Orthorhombic CaNiCu from first principles

This crystal was modelled from CaNiAu (Imma; itself a constructed crystal) by replacing Au by Cu.

Structure relaxed by r2SCAN in our DFT code. Relaxed separately: PBEsol (our DFT code).

Computing times, on virtual CPUs of a shared AMD EPYC server
Method | k-points | One run
r2SCAN (our DFT code) | 9×9×9 | 62 s on 1 CPU
PBEsol (our DFT code) | 9×9×9 | 35 s on 1 CPU
MS-PBEl (VASP) | 9×9×9 | not given
r2SCAN+rVV10 (VASP) | 9×9×9 | not given
HSE06 (our DFT code) | 7×7×7 | 52 s on 4 CPUs
HSEsol (our DFT code) | 7×7×7 | 53 s on 4 CPUs
One run is the wall time to compute the 6-atom cell from scratch, at fixed geometry with those k-points, plus any analysis of its bands, orbitals and charges, which differs between methods.

The properties listed below are for a state with no moment on Ni. The plasma energy is the unscreened one, from the bands' slopes on the Fermi surface, which was sampled on a fine grid of its own, and not on the k-mesh. It is not the plasmon's energy, which is shifted by transitions between bands. Among metals that have been measured, Drude fits to optical data mostly come within 10% of such values for simple and noble metals. They are up to about 40% lower for transition metals and their compounds, and lower still for strongly correlated ones. The mean over directions is a root mean square. The resistivity is only the part that phonons cause in a perfect, ordered crystal, by the Boltzmann equation with harmonic phonons and no thermal expansion. In tests, half of 74 compounds measured 1.1 to 2 times r2SCAN's value, or 1.2 to 2.1 times PBEsol's, in part from their defects. A quarter measured more, carbides often several times as much, and a few about a third less than was computed. The mean over directions is the inverse of the mean conductivity, and is near a polycrystal's value.

data_CaNiCu
_symmetry_space_group_name_H-M 'Imma'
_symmetry_Int_Tables_number 74
_cell_length_a 5.074
_cell_length_b 5.18
_cell_length_c 7.236
_cell_angle_alpha 90
_cell_angle_beta 90
_cell_angle_gamma 90
loop_
_atom_site_label
_atom_site_fract_x
_atom_site_fract_y
_atom_site_fract_z
Ca1 0 0.25 0.373
Ni1 0 0 0
Cu1 0.25 0.25 0.75

Property | r2SCAN | PBEsol
Formation energy (eV/atom) | −0.110 | −0.148
Volume per atom (Å³) | 15.85 | 15.49
Resistivity from phonons at 300 K (mean over directions), in μΩ cm | 15.0 | 13.5
Drude plasma energy (mean over directions), in eV | 3.61 | 3.54

It has no band gap in r2SCAN. It has none in HSE06 or HSEsol either.

At 0 K, r2SCAN finds no imaginary vibration in a supercell of 48 atoms.